Relaxed structures from a DFT study of a free-standing 0.63 nm thick (110) film of RuAl (Pm-3m); 3 atomic layers, with 7.9 N atoms/nm² adsorbed in an ordered layer on the top face

They can include metastable forms, forms that only their symmetry keeps from distorting, and reference structures, such as a clean host or a free molecule. Many lattices were held, and may come from another functional.

A film (3 Al, 1 N and 3 Ru atoms), relaxed in PBEsol:
7
Lattice="2.983 0 0 0 4.2186 0 0 0 19.2" pbc="T T F"
Ru 0.004 4.091 7.424
Al 1.496 2 7.467
Al 1.496 0 9.431
Ru 0.005 2.138 9.622
Ru 0.005 0.206 11.52
Al 1.497 2.381 11.935
N 0.005 1.537 12.793

A film (3 Al, 1 N and 3 Ru atoms), relaxed in PBEsol:
7
Lattice="2.983 0 0 0 4.2186 0 0 0 19.2" pbc="T T F"
Ru 0.008 0.005 7.444
Al 1.5 2.114 7.461
Al 1.499 0.004 9.506
Ru 0.006 2.115 9.58
Al 1.497 2.117 11.572
Ru 0.003 0.009 11.96
N 2.978 0.013 13.609

A film (3 Al, 1 N and 3 Ru atoms), relaxed in PBEsol:
7
Lattice="2.983 0 0 0 4.2186 0 0 0 19.2" pbc="T T F"
Al 1.387 2.091 7.583
Ru 2.879 4.196 7.57
Al 1.389 0.005 9.563
Ru 2.882 2.112 9.729
Al 1.393 2.205 11.732
Ru 2.883 0.022 11.844
N 1.391 0.668 12.848

A film (3 Al, 1 N and 3 Ru atoms), relaxed in r2SCAN:
7
Lattice="2.983 0 0 0 4.2186 0 0 0 19.2" pbc="T T F"
Al 1.496 1.938 7.604
Ru 0.005 4.052 7.558
Al 1.496 4.043 9.564
Ru 0.005 1.936 9.733
Al 1.496 1.832 11.733
Ru 0.005 4.017 11.859
N 1.496 3.325 12.871
